Relaxed structures: bilayer CoNiS4

The layers stand free in vacuum.

One layer alone (CoNiS4), relaxed in r2SCAN+rVV10:
6
Lattice="3.3067 0 0 0 5.8905 0 0 0 21.6" pbc="T T F"
S 0 2.569 11.968
S 1.653 5.533 11.968
Co 0 0.635 13.072
Ni 1.653 3.573 13.121
S 1.653 1.617 14.28
S 0 4.597 14.273
